Relaxed structures: I-42d CuGaTe2(110) on Immm CsS(101)

3 cells of CuGaTe2(110) on 4 of CsS(101), with [1-11] along [010]; the film is strained by −0.1% and −1.2% in the plane and +0.5% along its normal. The learned potential PET-MAD placed the film on the substrate, for up to three pairs of terminations. DFT then relaxed up to 6 Å on each side of the interface, with the rest of the substrate held and the rest of the film rigid, and the same atoms of each slab alone.

The interface (40 Cs, 33 Cu, 33 Ga, 40 S and 66 Te atoms), relaxed in r2SCAN+rVV10:
212
Lattice="4.2618 5.9651 0 -16.698 11.9301 0 0 0 57.6" pbc="T T F"
Cs -6.675 4.771 6.793
Cs -0.369 4.771 6.793
Cs -15.024 10.736 6.793
Cs -8.718 10.736 6.793
S 1.467 2.15 7.911
S -3.601 3.867 7.897
S 2.705 3.867 7.897
S -6.882 8.115 7.911
S -0.576 8.115 7.911
S -11.95 9.832 7.897
S -5.644 9.832 7.897
S -8.925 14.08 7.911
Cs -1.696 1.216 9.064
Cs -10.045 7.181 9.064
Cs -3.74 7.181 9.064
Cs -12.089 13.146 9.064
Cs -4.605 3.295 11.16
Cs 1.7 3.295 11.16
Cs -12.954 9.26 11.16
Cs -6.649 9.26 11.16
S -1.478 2.35 12.342
S -4.746 6.602 12.342
S 1.559 6.602 12.342
S -9.827 8.315 12.342
S -3.522 8.315 12.342
S -13.095 12.567 12.342
S -6.79 12.567 12.342
S -11.871 14.28 12.342
Cs -7.921 5.659 13.518
Cs -1.615 5.659 13.518
Cs -16.27 11.624 13.518
Cs -9.964 11.624 13.518
Cs -2.521 1.801 15.611
Cs -10.87 7.766 15.611
Cs -4.564 7.766 15.611
Cs -12.913 13.731 15.611
S 0.61 0.858 16.786
S -2.658 5.11 16.786
S 3.648 5.11 16.786
S -7.739 6.823 16.786
S -1.434 6.823 16.786
S -11.007 11.075 16.786
S -4.701 11.075 16.786
S -9.783 12.788 16.786
Cs -5.832 4.167 17.962
Cs 0.473 4.167 17.962
Cs -14.181 10.132 17.962
Cs -7.876 10.132 17.962
Cs -0.432 0.309 20.055
Cs -8.781 6.274 20.055
Cs -2.476 6.274 20.055
Cs -10.825 12.239 20.055
S -0.569 3.618 21.23
S -5.651 5.331 21.23
S 0.655 5.331 21.23
S -8.918 9.583 21.23
S -2.613 9.583 21.23
S -14 11.296 21.23
S -7.694 11.296 21.23
S -10.962 15.548 21.23
Cs -12.063 8.671 22.193
Cs -14.082 14.551 22.185
Cs -3.687 2.645 22.284
Cs -5.785 8.668 22.27
Cs -10.893 16.559 24.411
Cs -0.397 4.527 24.637
Cs -8.55 11.008 24.624
Cs -2.506 10.745 24.879
S -11.91 10.14 25.202
S -15.168 13.711 25.216
S -8.692 14.287 25.442
S -14.046 15.456 25.47
S -3.654 3.129 25.651
S -5.696 9.166 25.694
Cs -11.966 13.167 26.828
Cs 3.133 6.317 26.948
S -5.203 10.666 27.078
Cs -3.496 6.867 27.245
S -2.445 3.443 27.331
Cs -10.28 8.269 27.295
Te 1.268 2.308 28.802
Te -8.672 11.883 28.835
Te -1.71 9.976 28.852
Te -0.129 6.153 29.002
Ga -6.473 10.451 29.022
Ga -3.727 2.797 29.123
Te -7.097 7.886 29.068
Te -9.963 16.015 29.071
Cu 1.634 4.537 29.785
Cu -8.321 14.171 29.817
Cu -5.438 6.171 29.944
Ga -14.06 12.521 29.989
Cu 0.138 1.733 31.041
Cu -2.822 9.7 31.13
Cu -9.734 11.532 31.114
Te -2.14 3.067 31.238
Ga -1.459 5.608 31.218
Ga -8.516 7.519 31.231
Te -10.649 9.104 31.209
Te -5.032 10.977 31.221
Te 3.443 5.277 31.298
Te -3.575 7.185 31.264
Ga -11.285 15.478 31.284
Te -11.904 12.933 31.354
Te 1.28 2.138 33.334
Cu -3.586 2.664 33.315
Te -1.467 10.036 33.292
Te -8.474 12.006 33.302
Ga 1.969 4.677 33.41
Te -0.139 6.202 33.425
Ga -5.016 6.597 33.395
Te -7.149 8.126 33.415
Te -14.124 10.104 33.43
Cu -6.367 10.562 33.359
Cu -13.375 12.538 33.401
Ga -7.733 14.528 33.398
Ga -0.149 1.631 35.505
Te -2.27 3.173 35.459
Cu -1.5 5.603 35.507
Cu -8.487 7.591 35.507
Ga -2.873 9.585 35.505
Te -4.995 11.126 35.459
Ga -9.86 11.573 35.505
Te -11.982 13.115 35.459
Cu -11.212 15.544 35.507
Te 3.397 5.064 35.552
Te -3.59 7.053 35.552
Te -10.577 9.041 35.552
Ga -3.641 2.624 37.641
Cu 1.992 4.608 37.636
Te -0.098 6.059 37.593
Cu -4.994 6.596 37.636
Te -7.085 8.047 37.593
Cu -11.981 8.585 37.636
Ga -6.366 10.578 37.641
Ga -13.352 12.566 37.641
Te -9.809 16.001 37.593
Te 1.225 2.178 37.687
Te -5.761 4.166 37.687
Te -8.486 12.12 37.687
Te 3.354 5.161 39.724
Te -3.633 7.149 39.724
Te -10.619 9.138 39.724
Cu -0.138 1.626 39.772
Te -2.228 3.076 39.818
Ga -1.511 5.608 39.77
Ga -8.498 7.596 39.77
Cu -2.863 9.579 39.772
Te -4.952 11.03 39.818
Cu -9.849 11.568 39.772
Te -11.939 13.018 39.818
Ga -11.223 15.55 39.77
Te 1.264 2.082 41.859
Cu -3.632 2.62 41.901
Ga 1.983 4.612 41.906
Ga -5.003 6.601 41.906
Ga -11.99 8.589 41.906
Te -1.461 10.036 41.859
Cu -6.357 10.573 41.901
Te -8.447 12.024 41.859
Cu -13.343 12.561 41.901
Te -0.137 6.154 41.952
Te -7.124 8.143 41.952
Te -14.111 10.131 41.952
Ga -0.149 1.631 44.035
Te -2.27 3.173 43.989
Cu -1.5 5.603 44.037
Cu -8.487 7.591 44.037
Ga -2.873 9.585 44.035
Te -4.995 11.126 43.989
Ga -9.86 11.573 44.035
Te -11.982 13.115 43.989
Cu -11.212 15.544 44.037
Te 3.397 5.064 44.083
Te -3.59 7.053 44.083
Te -10.577 9.041 44.083
Te -0.118 6.058 46.12
Te -7.105 8.047 46.12
Te -9.829 16 46.12
Te 1.238 2.164 46.236
Ga -3.621 2.612 46.171
Te -5.749 4.152 46.236
Cu 1.981 4.612 46.164
Cu -5.006 6.601 46.164
Cu -11.992 8.589 46.164
Ga -6.345 10.565 46.171
Te -8.474 12.105 46.236
Ga -13.332 12.553 46.171
Te 3.364 5.247 48.228
Te -3.623 7.235 48.228
Te -10.61 9.223 48.228
Te -2.185 3.056 48.324
Ga -1.571 5.614 48.291
Ga -8.557 7.602 48.291
Te -4.91 11.01 48.324
Te -11.896 12.998 48.324
Ga -11.282 15.556 48.291
Cu 0.052 1.722 48.487
Cu -2.673 9.675 48.487
Cu -9.66 11.664 48.487
Ga 1.548 4.327 49.846
Ga -5.438 6.316 49.846
Cu 0.131 8.501 49.812
Cu -6.855 10.489 49.812
Cu -13.842 12.477 49.812
Ga -8.163 14.269 49.846
Te -0.257 6.08 50.505
Te -7.243 8.069 50.505
Te -9.968 16.022 50.505
Te 1.126 2.044 50.803
Te -1.599 9.998 50.803
Te -8.585 11.986 50.803

The strained slab of I-42d CuGaTe2(110) alone (33 Cu, 33 Ga and 66 Te atoms), relaxed in r2SCAN+rVV10:
132
Lattice="4.2618 5.9651 0 -16.698 11.9301 0 0 0 35.84" pbc="T T F"
Te 1.109 2.153 6.913
Te -1.616 10.106 6.914
Te -8.603 12.094 6.914
Te -0.227 6.049 7.188
Te -7.214 8.037 7.188
Te -9.939 15.99 7.188
Cu 1.567 4.397 7.865
Cu -5.42 6.385 7.865
Ga 0.105 8.545 7.856
Ga -6.882 10.533 7.856
Ga -13.869 12.521 7.856
Cu -8.145 14.338 7.865
Cu 0.06 1.661 9.203
Cu -2.665 9.614 9.204
Cu -9.652 11.603 9.204
Te 3.385 5.2 9.372
Ga -1.543 5.561 9.398
Te -3.602 7.188 9.372
Ga -8.53 7.549 9.398
Te -10.588 9.176 9.372
Ga -11.255 15.502 9.398
Te -2.17 3.008 9.468
Te -4.895 10.961 9.468
Te -11.882 12.95 9.468
Te 1.266 2.103 11.451
Cu -3.638 2.609 11.525
Te -5.721 4.091 11.451
Ga 1.993 4.636 11.531
Ga -4.994 6.624 11.531
Ga -11.98 8.612 11.531
Cu -6.363 10.562 11.525
Te -8.446 12.044 11.451
Cu -13.35 12.55 11.525
Te -0.152 6.143 11.571
Te -7.139 8.131 11.571
Te -14.125 10.119 11.571
Te -2.267 3.176 13.608
Te -4.992 11.129 13.608
Te -11.978 13.118 13.608
Ga -0.145 1.634 13.654
Te 3.4 5.068 13.701
Cu -1.497 5.606 13.656
Te -3.587 7.056 13.701
Cu -8.483 7.594 13.656
Te -10.573 9.044 13.701
Ga -2.87 9.588 13.654
Ga -9.857 11.576 13.654
Cu -11.208 15.548 13.656
Te -0.095 6.062 15.742
Te -7.081 8.05 15.742
Te -9.806 16.004 15.742
Te 1.228 2.181 15.836
Ga -3.638 2.627 15.79
Te -5.758 4.169 15.836
Cu 1.996 4.611 15.785
Cu -4.991 6.6 15.785
Cu -11.977 8.588 15.785
Ga -6.362 10.581 15.79
Te -8.483 12.123 15.836
Ga -13.349 12.569 15.79
Cu -0.134 1.629 17.921
Te 3.357 5.164 17.873
Ga -1.508 5.611 17.919
Te -3.629 7.153 17.873
Ga -8.494 7.599 17.919
Te -10.616 9.141 17.873
Cu -2.859 9.582 17.921
Cu -9.846 11.571 17.921
Ga -11.219 15.553 17.919
Te -2.224 3.079 17.967
Te -4.949 11.033 17.967
Te -11.936 13.021 17.967
Te 1.268 2.085 20.008
Cu -3.628 2.623 20.05
Te -1.457 10.039 20.008
Cu -6.353 10.576 20.05
Te -8.444 12.027 20.008
Cu -13.34 12.565 20.05
Ga 1.987 4.616 20.055
Te -0.134 6.158 20.101
Ga -5 6.604 20.055
Te -7.121 8.146 20.101
Ga -11.986 8.592 20.055
Te -14.107 10.134 20.101
Te -2.267 3.176 22.138
Te -4.992 11.129 22.138
Te -11.978 13.118 22.138
Ga -0.145 1.634 22.184
Te 3.4 5.068 22.232
Cu -1.497 5.606 22.186
Te -3.587 7.056 22.232
Cu -8.483 7.594 22.186
Te -10.573 9.044 22.232
Ga -2.87 9.588 22.184
Ga -9.857 11.576 22.184
Cu -11.208 15.548 22.186
Ga -3.617 2.615 24.32
Cu 1.984 4.615 24.313
Te -0.115 6.062 24.269
Cu -5.002 6.604 24.313
Te -7.101 8.05 24.269
Cu -11.989 8.592 24.313
Ga -6.342 10.568 24.32
Ga -13.329 12.557 24.32
Te -9.826 16.003 24.269
Te 1.241 2.167 24.384
Te -5.745 4.155 24.384
Te -8.47 12.109 24.384
Te 3.367 5.25 26.377
Ga -1.567 5.617 26.44
Te -3.62 7.238 26.377
Ga -8.554 7.605 26.44
Te -10.606 9.227 26.377
Ga -11.278 15.559 26.44
Te -2.181 3.059 26.473
Te -4.906 11.013 26.473
Te -11.893 13.001 26.473
Cu 0.055 1.725 26.636
Cu -2.67 9.679 26.636
Cu -9.656 11.667 26.636
Ga 1.552 4.33 27.995
Ga -5.435 6.319 27.995
Cu 0.135 8.504 27.961
Cu -6.852 10.492 27.961
Cu -13.839 12.481 27.961
Ga -8.16 14.272 27.995
Te -0.253 6.084 28.654
Te -7.24 8.072 28.654
Te -9.965 16.025 28.654
Te 1.129 2.047 28.952
Te -1.595 10.001 28.952
Te -8.582 11.989 28.952
